Relaxed structures: Si0.46875Ge0.53125/Si0.78125Ge0.21875 on Si(001)

Each layer is strained to the substrate's lattice, and an alloy is one quasirandom cell.

A superlattice of the two layers (Ge37Si59), relaxed in r2SCAN:
96
Lattice="7.682 0 0 0 7.682 0 0 0 33.3787" pbc="T T T"
Ge 3.875 0.006 0.68
Ge 7.645 0.008 0.714
Ge 0.014 3.833 0.707
Ge 3.826 3.836 0.679
Si 5.749 0.029 2.14
Si 1.93 3.842 2.104
Ge 5.75 3.812 2.145
Ge 1.929 7.679 2.117
Si 5.734 1.892 3.54
Ge 1.948 1.953 3.529
Ge 1.948 5.727 3.539
Ge 5.734 5.793 3.542
Si 3.863 1.92 4.935
Ge 7.657 1.919 4.94
Ge 0 5.762 4.979
Si 3.841 5.761 4.97
Si 3.817 0.011 6.301
Si 3.872 3.829 6.301
Si 0.026 0.013 6.357
Si 7.651 3.827 6.356
Si 1.937 0.031 7.701
Ge 5.747 0.026 7.705
Ge 1.935 3.811 7.7
Si 5.745 3.814 7.704
Si 1.95 1.894 9.108
Si 5.732 1.948 9.108
Ge 5.73 5.73 9.108
Ge 1.951 5.793 9.109
Ge 0 1.923 10.479
Si 3.841 1.922 10.482
Si 3.844 5.762 10.53
Ge 7.678 5.761 10.532
Ge 3.876 0.013 11.905
Ge 3.812 3.83 11.906
Ge 7.644 0.015 11.961
Ge 0.028 3.828 11.967
Ge 1.934 0.006 13.345
Si 5.744 0.031 13.373
Si 1.94 3.834 13.359
Ge 5.742 3.811 13.37
Ge 1.954 1.942 14.782
Si 5.73 1.896 14.772
Ge 1.952 5.739 14.771
Ge 5.731 5.791 14.769
Si 3.872 1.897 16.178
Ge 7.649 1.922 16.181
Si 3.843 5.784 16.199
Ge 7.681 5.759 16.207
Si 3.847 0.005 17.563
Si 7.678 0.007 17.589
Ge 3.857 3.835 17.57
Si 7.668 3.832 17.602
Si 1.924 0.027 18.911
Si 1.904 3.813 18.942
Si 5.761 7.68 18.943
Si 5.78 3.842 18.985
Si 1.918 1.908 20.303
Si 5.766 1.91 20.315
Ge 1.917 5.773 20.303
Si 5.767 5.772 20.324
Si 0.005 1.913 21.672
Si 3.838 1.892 21.653
Si 3.86 5.791 21.685
Si 7.666 5.77 21.7
Si -0.001 0.006 23.047
Si 0.023 3.836 23.027
Ge 3.819 3.831 23.035
Si 3.843 0.012 23.057
Si 1.912 0.02 24.405
Si 5.771 0.025 24.409
Si 1.892 3.821 24.43
Ge 5.793 3.818 24.437
Si 1.888 1.912 25.786
Si 5.794 1.889 25.81
Ge 1.913 5.769 25.811
Ge 5.769 5.798 25.836
Si 0.002 1.91 27.189
Ge 3.839 1.889 27.16
Si 0.006 5.77 27.238
Si 3.835 5.789 27.213
Si 0.001 0.01 28.575
Si 7.681 3.829 28.562
Ge 3.842 3.853 28.586
Si 3.839 7.669 28.593
Si 1.913 0.023 29.928
Si 5.768 0.001 29.944
Si 1.89 3.816 29.947
Si 5.792 3.838 29.954
Si 1.912 1.912 31.311
Si 5.77 1.922 31.305
Ge 1.906 5.768 31.319
Si 5.775 5.759 31.305
Si 3.843 1.922 32.646
Si 7.679 1.916 32.672
Si 3.872 5.76 32.669
Si 7.65 5.766 32.703
